Computed properties of FeAg4Pd2Cu2 (Cm)

This crystal was derived from FePd6Cu2 (Fmmm; itself a constructed crystal) by replacing 66.7% of the Pd by Ag in an ordered pattern.

Method
Structure relaxed by PBEsol in the program VASP. Also run on that structure: r2SCAN (VASP) and OFR2 (VASP). Relaxed separately: the machine-learned potential MACE-MPA-0.

Computing times, on virtual CPUs of a shared AMD EPYC server
Method | k-points | One run
PBEsol (VASP) | 9×9×9 | 7 min on 16 CPUs
r2SCAN (VASP) | 9×9×9 | 70 min on 16 CPUs
OFR2 (VASP) | 9×9×9 | 13 min on 16 CPUs
MACE-MPA-0 | n/a | under 1 s on 1 CPU
One run is the wall time to compute the 9-atom cell from scratch, at fixed geometry with those k-points, plus any analysis of its bands, orbitals and charges, which differs between methods.

OFR2 is an orbital-free form of r2SCAN, made for metals, which takes the density's Laplacian in place of the kinetic energy density. The density of states is a broadened average over interpolated bands, and can be 20% or more from the value at the Fermi level itself. The spins were started parallel, and another order may lie lower.

Structure
data_FeAg4Pd2Cu2
_symmetry_space_group_name_H-M 'Cm'
_symmetry_Int_Tables_number 8
_cell_length_a 11.223
_cell_length_b 3.922
_cell_length_c 8.137
_cell_angle_alpha 90
_cell_angle_beta 133.16
_cell_angle_gamma 90
loop_
_atom_site_label
_atom_site_fract_x
_atom_site_fract_y
_atom_site_fract_z
Fe1 0.0073 0 0.0089
Cu1 0.3328 0 0.6674
Cu2 0.6645 0 0.3308
Ag1 0.3375 0 0.9993
Pd1 0.6515 0 0.0008
Ag2 0.3299 0 0.3352
Ag3 0.6746 0 0.6658
Pd2 0.0102 0 0.3272
Ag4 0.9916 0 0.6646

Properties
Property | Method and value
Formation energy (eV/atom) | PBEsol gives 0.070, MACE-MPA-0 gives 0.053
Spin moment per atom (μB) | PBEsol gives 0.40, r2SCAN gives 0.41, OFR2 gives 0.38
Volume per atom (Å³) | PBEsol gives 14.52, MACE-MPA-0 gives 15.54
Bulk modulus (GPa) | MACE-MPA-0 gives 110
Density of states within 0.4 eV of E_F (states/eV per atom) | PBEsol gives 0.63, r2SCAN gives 0.45, OFR2 gives 0.48

It has no band gap in PBEsol.

Stability
At 0 K, MACE-MPA-0 finds no imaginary vibration in a supercell of 72 atoms. In PBEsol it is unstable against its elements.